Relaxed structures: Cr2AlInSe6

In Cr2AlInSe6, the spins of the Cr atoms were started parallel, alternating in sign from one plane of Cr to the next, or absent. Indices refer to the conventional cell of the ordered crystal (Cm). The atoms, the lattice and the sizes of the moments relaxed in each state.

Cr2AlInSe6 (Cm), spins ferromagnetic, relaxed in r2SCAN+rVV10 (VASP):
{"group": "Cm", "cell": {"a": 19.189, "b": 3.845, "c": 6.285, "beta": 91.34}, "sites": [["Al", "2a", 0.1212, 0, 0.9921], ["Cr", "2a", 0.1698, 0.5, 0.5602], ["Cr", "2a", 0.3274, 0, 0.0802], ["In", "2a", 0.3807, 0.5, 0.5231], ["Se", "2a", 0.0674, 0.5, 0.825], ["Se", "2a", 0.1075, 0, 0.3667], ["Se", "2a", 0.2271, 0, 0.7886], ["Se", "2a", 0.2666, 0.5, 0.2845], ["Se", "2a", 0.3941, 0.5, 0.9197], ["Se", "2a", 0.4381, 0, 0.3236]]}

Cr2AlInSe6 (Cm), spins ferromagnetic, relaxed in rev-vdW-DF2 (VASP):
{"group": "Cm", "cell": {"a": 18.982, "b": 3.847, "c": 6.303, "beta": 91.39}, "sites": [["Al", "2a", 0.1217, 0, 0.9945], ["Cr", "2a", 0.1699, 0.5, 0.5608], ["Cr", "2a", 0.3275, 0, 0.0799], ["In", "2a", 0.38, 0.5, 0.5245], ["Se", "2a", 0.0663, 0.5, 0.8236], ["Se", "2a", 0.1062, 0, 0.3719], ["Se", "2a", 0.2287, 0, 0.785], ["Se", "2a", 0.2647, 0.5, 0.2785], ["Se", "2a", 0.3956, 0.5, 0.9242], ["Se", "2a", 0.4393, 0, 0.3207]]}

Cr2AlInSe6 (Cm), spins alternating (001) planes, relaxed in r2SCAN+rVV10 (VASP):
{"group": "Cm", "cell": {"a": 19.167, "b": 3.845, "c": 6.283, "beta": 91.32}, "sites": [["Al", "2a", 0.3782, 0.5, 0.008], ["Cr", "2a", 0.1723, 0.5, 0.9191], ["Cr", "2a", 0.3303, 0, 0.4395], ["In", "2a", 0.12, 0, 0.477], ["Se", "2a", 0.0618, 0.5, 0.6752], ["Se", "2a", 0.1061, 0, 0.08], ["Se", "2a", 0.234, 0, 0.7178], ["Se", "2a", 0.2723, 0.5, 0.2132], ["Se", "2a", 0.3923, 0.5, 0.6329], ["Se", "2a", 0.4326, 0, 0.1737]]}

Cr2AlInSe6 (Cm), spins alternating (001) planes, relaxed in rev-vdW-DF2 (VASP):
{"group": "Cm", "cell": {"a": 18.932, "b": 3.847, "c": 6.301, "beta": 91.41}, "sites": [["Al", "2a", 0.3775, 0.5, 0.0061], ["Cr", "2a", 0.1726, 0.5, 0.9191], ["Cr", "2a", 0.3301, 0, 0.4395], ["In", "2a", 0.1206, 0, 0.475], ["Se", "2a", 0.0606, 0.5, 0.6775], ["Se", "2a", 0.1048, 0, 0.0745], ["Se", "2a", 0.2361, 0, 0.7238], ["Se", "2a", 0.2705, 0.5, 0.2176], ["Se", "2a", 0.3935, 0.5, 0.628], ["Se", "2a", 0.4337, 0, 0.1753]]}

Cr2AlInSe6 (Cm), no spin, relaxed in r2SCAN+rVV10 (VASP):
{"group": "Cm", "cell": {"a": 17.481, "b": 3.63, "c": 6.636, "beta": 97.37}, "sites": [["Al", "2a", 0.3606, 0.5, 0.9832], ["Cr", "2a", 0.1902, 0.5, 0.9348], ["Cr", "2a", 0.3157, 0, 0.4782], ["In", "2a", 0.1288, 0, 0.4074], ["Se", "2a", 0.082, 0.5, 0.6329], ["Se", "2a", 0.0984, 0, 0.0231], ["Se", "2a", 0.2523, 0, 0.7698], ["Se", "2a", 0.2547, 0.5, 0.266], ["Se", "2a", 0.4026, 0.5, 0.6464], ["Se", "2a", 0.4145, 0, 0.1946]]}

Cr2AlInSe6 (Cm), no spin, relaxed in rev-vdW-DF2 (VASP):
{"group": "Cm", "cell": {"a": 17.206, "b": 3.64, "c": 6.701, "beta": 97.39}, "sites": [["Al", "2a", 0.3615, 0.5, 0.983], ["Cr", "2a", 0.1892, 0.5, 0.9324], ["Cr", "2a", 0.3154, 0, 0.4754], ["In", "2a", 0.1297, 0, 0.4087], ["Se", "2a", 0.08, 0.5, 0.6398], ["Se", "2a", 0.0964, 0, 0.0228], ["Se", "2a", 0.2526, 0, 0.7691], ["Se", "2a", 0.2549, 0.5, 0.2624], ["Se", "2a", 0.4036, 0.5, 0.6433], ["Se", "2a", 0.4168, 0, 0.1995]]}
